Relaxed structures: Cmcm ZrSi2(010) on P-3m1 MgO2H2(0001)

3 cells of ZrSi2(010) on 5 of MgO2H2(0001), with [101] along [1-100]; the film is strained by +4.0% and +0.1% in the plane and −1.2% along its normal. The learned potential PET-MAD placed the film on the substrate, for up to three pairs of terminations. DFT then relaxed up to 6 Å on each side of the interface, with the rest of the substrate held and the rest of the film rigid, and the same atoms of each slab alone.

The interface (40 H, 20 Mg, 40 O, 24 Si and 12 Zr atoms), relaxed in r2SCAN+rVV10:
136
Lattice="0 5.4035 0 -7.7993 -2.7018 0 0 0 46.08" pbc="T T F"
H -6.228 -1.811 7.124
H -7.788 0.891 7.124
H -4.668 0.891 7.124
H -1.549 0.891 7.124
H -3.109 3.593 7.124
O -6.234 -1.805 8.079
O -7.794 0.896 8.079
O -4.675 0.896 8.079
O -1.555 0.896 8.079
O -3.115 3.598 8.079
Mg -6.235 -0.004 9.102
Mg -3.115 -0.004 9.102
Mg -7.795 2.698 9.102
Mg -4.675 2.698 9.102
Mg -1.555 2.698 9.102
O -7.793 -0.906 10.148
O -4.673 -0.906 10.148
O -6.233 1.796 10.148
O -3.113 1.796 10.148
O -1.553 4.498 10.148
H -7.797 -0.904 11.107
H -4.678 -0.904 11.107
H -6.237 1.798 11.107
H -3.118 1.798 11.107
H -1.558 4.5 11.107
H -6.239 -1.801 11.728
H -4.68 0.901 11.728
H -1.56 0.901 11.728
H -3.12 3.602 11.728
H 0 3.602 11.728
O -6.239 -1.801 12.693
O -4.68 0.901 12.693
O -1.56 0.901 12.693
O -3.12 3.602 12.693
O 0 3.602 12.693
Mg -6.239 0 13.731
Mg -3.12 0 13.731
Mg 0 0 13.731
Mg -4.68 2.702 13.731
Mg -1.56 2.702 13.731
O -4.68 -0.901 14.769
O -6.239 1.801 14.769
O -3.12 1.801 14.769
O 0 1.801 14.769
O -1.56 4.503 14.769
H -4.68 -0.901 15.734
H -6.239 1.801 15.734
H -3.12 1.801 15.734
H 0 1.801 15.734
H -1.56 4.503 15.734
H -6.239 -1.801 16.302
H -4.68 0.901 16.302
H -1.56 0.901 16.302
H -3.12 3.602 16.302
H 0 3.602 16.302
O -6.239 -1.801 17.267
O -4.68 0.901 17.267
O -1.56 0.901 17.267
O -3.12 3.602 17.267
O 0 3.602 17.267
Mg -6.239 0 18.305
Mg -3.12 0 18.305
Mg 0 0 18.305
Mg -4.68 2.702 18.305
Mg -1.56 2.702 18.305
O -4.68 -0.901 19.343
O -6.239 1.801 19.343
O -3.12 1.801 19.343
O 0 1.801 19.343
O -1.56 4.503 19.343
H -4.745 -0.934 20.3
H -6.178 1.756 20.3
H -3.092 1.839 20.302
H -0.022 1.834 20.303
H -1.561 4.494 20.303
H -1.558 0.903 20.887
H -7.746 0.979 20.914
H -3.178 3.684 20.911
H -6.28 -1.893 20.959
H -4.638 0.824 20.956
O -1.559 0.922 21.847
O -6.226 -1.837 21.918
O -7.77 0.929 21.874
O -4.698 0.869 21.915
O -3.147 3.631 21.871
Mg -6.269 -0.003 22.897
Mg -3.094 0.007 22.943
Mg -0.028 0.007 22.942
Mg -4.649 2.706 22.895
Mg -1.56 2.708 22.918
O -7.796 -0.911 23.908
O -3.131 1.798 23.901
O -1.559 4.494 23.879
O -4.731 -0.941 24.152
O -6.185 1.738 24.171
H -5.449 -1.309 24.716
H -5.417 1.407 24.687
H -7.613 -0.816 24.867
H -3.289 1.795 24.87
H -1.557 4.49 24.855
Zr -4.123 -0.792 26.603
Zr -6.772 1.858 26.587
Zr -1.546 1.873 26.784
Si -6.731 -0.832 27.12
Si -4.163 1.891 27.119
Si -1.548 4.578 27.213
Si -5.447 3.237 28.72
Si -2.862 0.546 28.774
Si -0.239 3.226 28.775
Zr -5.451 0.539 29.59
Zr -0.239 0.53 29.6
Zr -2.858 3.246 29.602
Si -6.749 -0.813 31.71
Si -4.151 -0.815 31.707
Si -6.751 1.887 31.707
Si -4.149 1.889 31.71
Si -1.552 1.887 31.707
Si -1.549 4.591 31.71
Zr -2.854 0.538 33.826
Zr -5.453 3.239 33.826
Zr -0.254 3.239 33.826
Si -5.452 0.536 34.601
Si -0.253 0.536 34.601
Si -2.852 3.238 34.601
Si -4.154 -0.812 36.142
Si -6.753 1.89 36.142
Si -1.554 1.89 36.142
Zr -6.754 -0.815 36.866
Zr -4.154 1.887 36.866
Zr -1.555 4.589 36.866
Si -5.444 0.524 39.011
Si -2.848 0.549 39.011
Si -0.244 0.524 39.011
Si -2.844 3.226 39.011
Si -5.448 3.251 39.011
Si -0.248 3.251 39.011

The strained slab of Cmcm ZrSi2(010) alone (24 Si and 12 Zr atoms), relaxed in r2SCAN+rVV10:
36
Lattice="0 5.4035 0 -7.7993 -2.7018 0 0 0 25.6" pbc="T T F"
Zr -4.144 -0.82 6.634
Zr -6.743 1.882 6.634
Zr -1.544 1.882 6.634
Si -6.743 -0.82 6.971
Si -4.144 1.882 6.971
Si -1.544 4.584 6.971
Si -2.843 0.532 8.663
Si -5.443 3.233 8.663
Si -0.243 3.233 8.663
Zr -5.442 0.532 9.528
Zr -0.243 0.532 9.528
Zr -2.843 3.234 9.528
Si -6.739 -0.818 11.631
Si -4.142 -0.82 11.628
Si -6.742 1.882 11.628
Si -4.14 1.884 11.631
Si -1.542 1.882 11.628
Si -1.54 4.585 11.631
Zr -2.844 0.532 13.748
Zr -5.444 3.234 13.748
Zr -0.245 3.234 13.748
Si -5.443 0.531 14.523
Si -0.243 0.531 14.523
Si -2.843 3.232 14.523
Si -4.144 -0.817 16.064
Si -6.744 1.885 16.064
Si -1.545 1.885 16.064
Zr -6.745 -0.82 16.787
Zr -4.145 1.882 16.787
Zr -1.545 4.584 16.787
Si -5.435 0.519 18.933
Si -2.839 0.544 18.932
Si -0.235 0.519 18.933
Si -5.439 3.246 18.932
Si -2.835 3.221 18.933
Si -0.239 3.246 18.932

The interface (40 H, 20 Mg, 40 O, 24 Si and 12 Zr atoms), relaxed in r2SCAN+rVV10:
136
Lattice="0 5.4035 0 -7.7993 -2.7018 0 0 0 46.08" pbc="T T F"
H -6.228 -1.811 6.573
H -7.788 0.891 6.573
H -4.668 0.891 6.573
H -1.549 0.891 6.573
H -3.109 3.593 6.573
O -6.234 -1.805 7.528
O -7.794 0.896 7.528
O -4.675 0.896 7.528
O -1.555 0.896 7.528
O -3.115 3.598 7.528
Mg -6.235 -0.004 8.552
Mg -3.115 -0.004 8.552
Mg -7.795 2.698 8.552
Mg -4.675 2.698 8.552
Mg -1.555 2.698 8.552
O -7.793 -0.906 9.598
O -4.673 -0.906 9.598
O -6.233 1.796 9.598
O -3.113 1.796 9.598
O -1.553 4.498 9.598
H -7.797 -0.904 10.557
H -4.678 -0.904 10.557
H -6.237 1.798 10.557
H -3.118 1.798 10.557
H -1.558 4.5 10.557
H -6.239 -1.801 11.178
H -4.68 0.901 11.178
H -1.56 0.901 11.178
H -3.12 3.602 11.178
H 0 3.602 11.178
O -6.239 -1.801 12.143
O -4.68 0.901 12.143
O -1.56 0.901 12.143
O -3.12 3.602 12.143
O 0 3.602 12.143
Mg -6.239 0 13.181
Mg -3.12 0 13.181
Mg 0 0 13.181
Mg -4.68 2.702 13.181
Mg -1.56 2.702 13.181
O -4.68 -0.901 14.218
O -6.239 1.801 14.218
O -3.12 1.801 14.218
O 0 1.801 14.218
O -1.56 4.503 14.218
H -4.68 -0.901 15.183
H -6.239 1.801 15.183
H -3.12 1.801 15.183
H 0 1.801 15.183
H -1.56 4.503 15.183
H -6.239 -1.801 15.752
H -4.68 0.901 15.752
H -1.56 0.901 15.752
H -3.12 3.602 15.752
H 0 3.602 15.752
O -6.239 -1.801 16.716
O -4.68 0.901 16.716
O -1.56 0.901 16.716
O -3.12 3.602 16.716
O 0 3.602 16.716
Mg -6.239 0 17.754
Mg -3.12 0 17.754
Mg 0 0 17.754
Mg -4.68 2.702 17.754
Mg -1.56 2.702 17.754
O -4.68 -0.901 18.792
O -6.239 1.801 18.792
O -3.12 1.801 18.792
O 0 1.801 18.792
O -1.56 4.503 18.792
H -7.797 -0.883 19.753
H -4.7 -0.892 19.753
H -6.227 1.795 19.753
H -3.092 1.798 19.753
H -1.58 4.488 19.753
H -6.256 -1.817 20.374
H -7.797 0.929 20.374
H -4.656 0.911 20.37
H -1.529 0.877 20.373
H -3.156 3.598 20.369
O -6.243 -1.803 21.336
O -7.798 0.907 21.336
O -4.677 0.903 21.331
O -1.554 0.897 21.334
O -3.127 3.602 21.33
Mg -6.24 -0.001 22.365
Mg -3.122 0.001 22.371
Mg 0 0 22.396
Mg -4.678 2.701 22.38
Mg -1.558 2.704 22.361
O -4.684 -0.901 23.405
O -6.233 1.794 23.403
O -3.112 1.806 23.402
O -0.001 1.807 23.408
O -1.57 4.505 23.401
H -7.787 -0.865 24.366
H -4.757 -0.857 24.36
H -3.021 1.773 24.356
H -6.17 1.852 24.357
H -1.656 4.443 24.353
Si -6.432 -2.215 26.61
Si -3.832 0.481 26.617
Si -1.23 3.18 26.634
Zr -3.833 3.184 27.048
Zr -6.43 0.483 27.056
Zr -1.231 0.482 27.052
Si -2.531 1.833 29.149
Si -7.731 -0.869 29.156
Si -5.131 -0.868 29.15
Si -2.533 -0.869 29.154
Si -7.731 1.834 29.152
Si -5.131 1.836 29.155
Zr -6.431 -2.219 31.283
Zr -3.831 0.483 31.283
Zr -1.231 3.185 31.283
Si -6.43 0.481 32.058
Si -1.23 0.481 32.058
Si -3.83 3.183 32.058
Si -5.128 -0.867 33.584
Si -7.728 1.835 33.584
Si -2.528 1.835 33.584
Zr -7.728 -0.867 34.362
Zr -2.529 -0.867 34.362
Zr -5.129 1.835 34.362
Si -6.428 -2.218 36.504
Si -6.428 0.488 36.506
Si -3.828 0.484 36.504
Si -1.228 0.488 36.506
Si -3.828 3.19 36.506
Si -1.228 3.185 36.504
Zr -5.135 -0.869 38.608
Zr -7.734 1.833 38.608
Zr -2.535 1.833 38.608
Si -7.735 -0.87 39.114
Si -2.536 -0.87 39.114
Si -5.136 1.832 39.114

The strained slab of Cmcm ZrSi2(010) alone (24 Si and 12 Zr atoms), relaxed in r2SCAN+rVV10:
36
Lattice="0 5.4035 0 -7.7993 -2.7018 0 0 0 25.6" pbc="T T F"
Si -6.425 -2.208 6.559
Si -3.825 0.49 6.559
Si -1.226 3.194 6.56
Zr -6.425 0.493 7.034
Zr -1.225 0.493 7.032
Zr -3.826 3.193 7.033
Si -7.724 -0.86 9.133
Si -5.124 -0.857 9.13
Si -2.524 -0.86 9.133
Si -7.724 1.845 9.13
Si -5.124 1.842 9.134
Si -2.524 1.844 9.13
Zr -6.423 -2.209 11.264
Zr -3.824 0.493 11.264
Zr -1.224 3.194 11.264
Si -6.422 0.491 12.039
Si -1.223 0.491 12.039
Si -3.822 3.193 12.039
Si -5.12 -0.858 13.565
Si -7.72 1.844 13.565
Si -2.521 1.844 13.565
Zr -7.721 -0.857 14.342
Zr -2.521 -0.857 14.342
Zr -5.121 1.845 14.342
Si -6.42 -2.209 16.484
Si -6.421 0.498 16.486
Si -3.821 0.493 16.484
Si -1.221 0.498 16.486
Si -3.821 3.199 16.486
Si -1.221 3.195 16.484
Zr -5.127 -0.859 18.589
Zr -7.727 1.843 18.589
Zr -2.527 1.843 18.589
Si -7.728 -0.861 19.095
Si -2.528 -0.861 19.095
Si -5.128 1.841 19.095

The interface (40 H, 20 Mg, 40 O, 24 Si and 12 Zr atoms), relaxed in r2SCAN+rVV10:
136
Lattice="0 5.4035 0 -7.7993 -2.7018 0 0 0 46.08" pbc="T T F"
H -6.228 -1.811 6.809
H -7.788 0.891 6.809
H -4.668 0.891 6.809
H -1.549 0.891 6.809
H -3.109 3.593 6.809
O -6.234 -1.805 7.764
O -7.794 0.896 7.764
O -4.675 0.896 7.764
O -1.555 0.896 7.764
O -3.115 3.598 7.764
Mg -6.235 -0.004 8.787
Mg -3.115 -0.004 8.787
Mg -7.795 2.698 8.787
Mg -4.675 2.698 8.787
Mg -1.555 2.698 8.787
O -7.793 -0.906 9.834
O -4.673 -0.906 9.834
O -6.233 1.796 9.834
O -3.113 1.796 9.834
O -1.553 4.498 9.834
H -7.797 -0.904 10.793
H -4.678 -0.904 10.793
H -6.237 1.798 10.793
H -3.118 1.798 10.793
H -1.558 4.5 10.793
H -6.239 -1.801 11.414
H -4.68 0.901 11.414
H -1.56 0.901 11.414
H -3.12 3.602 11.414
H 0 3.602 11.414
O -6.239 -1.801 12.378
O -4.68 0.901 12.378
O -1.56 0.901 12.378
O -3.12 3.602 12.378
O 0 3.602 12.378
Mg -6.239 0 13.416
Mg -3.12 0 13.416
Mg 0 0 13.416
Mg -4.68 2.702 13.416
Mg -1.56 2.702 13.416
O -4.68 -0.901 14.454
O -6.239 1.801 14.454
O -3.12 1.801 14.454
O 0 1.801 14.454
O -1.56 4.503 14.454
H -4.68 -0.901 15.419
H -6.239 1.801 15.419
H -3.12 1.801 15.419
H 0 1.801 15.419
H -1.56 4.503 15.419
H -6.239 -1.801 15.987
H -4.68 0.901 15.987
H -1.56 0.901 15.987
H -3.12 3.602 15.987
H 0 3.602 15.987
O -6.239 -1.801 16.952
O -4.68 0.901 16.952
O -1.56 0.901 16.952
O -3.12 3.602 16.952
O 0 3.602 16.952
Mg -6.239 0 17.99
Mg -3.12 0 17.99
Mg 0 0 17.99
Mg -4.68 2.702 17.99
Mg -1.56 2.702 17.99
O -4.68 -0.901 19.028
O -6.239 1.801 19.028
O -3.12 1.801 19.028
O 0 1.801 19.028
O -1.56 4.503 19.028
H -7.793 -0.915 19.989
H -4.671 -0.885 19.989
H -6.256 1.806 19.989
H -3.122 1.8 19.989
H -1.56 4.502 19.989
H -6.214 -1.801 20.607
H -4.691 0.926 20.617
H -1.568 0.902 20.596
H -3.132 3.596 20.607
H -0.003 3.588 20.596
O -6.236 -1.802 21.568
O -4.681 0.908 21.578
O -1.563 0.902 21.557
O -3.127 3.601 21.568
O 0 3.603 21.557
Mg -6.242 0 22.608
Mg -3.121 0 22.607
Mg -0.004 0.002 22.597
Mg -4.681 2.705 22.63
Mg -1.559 2.704 22.6
O -4.682 -0.894 23.641
O -6.249 1.803 23.642
O -3.114 1.802 23.643
O -0.005 1.801 23.626
O -1.56 4.504 23.626
H -7.776 -0.902 24.583
H -4.678 -0.878 24.598
H -6.329 1.798 24.597
H -3.024 1.804 24.596
H -1.584 4.499 24.583
Si -6.248 -2.054 27.003
Si -6.251 0.296 26.984
Si -3.243 0.306 27.008
Si -3.233 3.355 26.983
Si -0.847 0.462 27.164
Si -0.845 3.192 27.192
Zr -4.746 1.827 28.927
Zr -7.381 -0.871 29.32
Zr -2.114 4.525 29.326
Si -4.747 -0.875 29.881
Si -7.306 1.837 29.911
Si -2.188 1.816 29.913
Si -6.046 0.476 31.48
Si -0.847 0.476 31.48
Si -3.446 3.178 31.48
Zr -3.447 0.477 32.257
Zr -6.047 3.178 32.257
Zr -0.848 3.178 32.257
Si -7.347 -0.877 34.373
Si -4.745 -0.875 34.376
Si -7.345 1.826 34.376
Si -4.748 1.825 34.373
Si -2.145 1.827 34.376
Si -2.148 4.526 34.373
Zr -6.05 0.476 36.469
Zr -0.851 0.476 36.469
Zr -3.451 3.177 36.469
Si -3.449 0.474 37.341
Si -6.049 3.175 37.341
Si -0.849 3.175 37.341
Si -7.353 -0.877 39.019
Si -4.753 1.825 39.019
Si -2.153 4.526 39.019
Zr -4.752 -0.877 39.337
Zr -7.352 1.824 39.337
Zr -2.152 1.824 39.337

The strained slab of Cmcm ZrSi2(010) alone (24 Si and 12 Zr atoms), relaxed in r2SCAN+rVV10:
36
Lattice="0 5.4035 0 -7.7993 -2.7018 0 0 0 25.6" pbc="T T F"
Si -3.658 0.652 6.607
Si -0.63 0.66 6.587
Si -3.661 3.003 6.583
Si -0.639 3.013 6.612
Si -6.047 0.466 6.775
Si -6.045 3.2 6.803
Zr -2.148 4.534 8.529
Zr -7.316 -0.872 8.931
Zr -4.781 1.836 8.924
Si -4.708 -0.859 9.518
Si -7.389 1.822 9.52
Si -2.149 1.833 9.491
Si -6.048 0.482 11.086
Si -0.848 0.482 11.086
Si -3.448 3.184 11.086
Zr -3.449 0.482 11.864
Zr -6.049 3.184 11.864
Zr -0.849 3.184 11.864
Si -7.349 -0.871 13.98
Si -4.747 -0.87 13.983
Si -7.346 1.832 13.983
Si -4.749 1.83 13.98
Si -2.147 1.832 13.983
Si -2.15 4.532 13.98
Zr -6.052 0.481 16.076
Zr -0.853 0.481 16.076
Zr -3.452 3.183 16.076
Si -3.45 0.479 16.948
Si -6.05 3.181 16.948
Si -0.851 3.181 16.948
Si -7.354 -0.872 18.626
Si -4.755 1.83 18.626
Si -2.155 4.532 18.626
Zr -4.753 -0.872 18.944
Zr -7.353 1.83 18.944
Zr -2.154 1.83 18.944
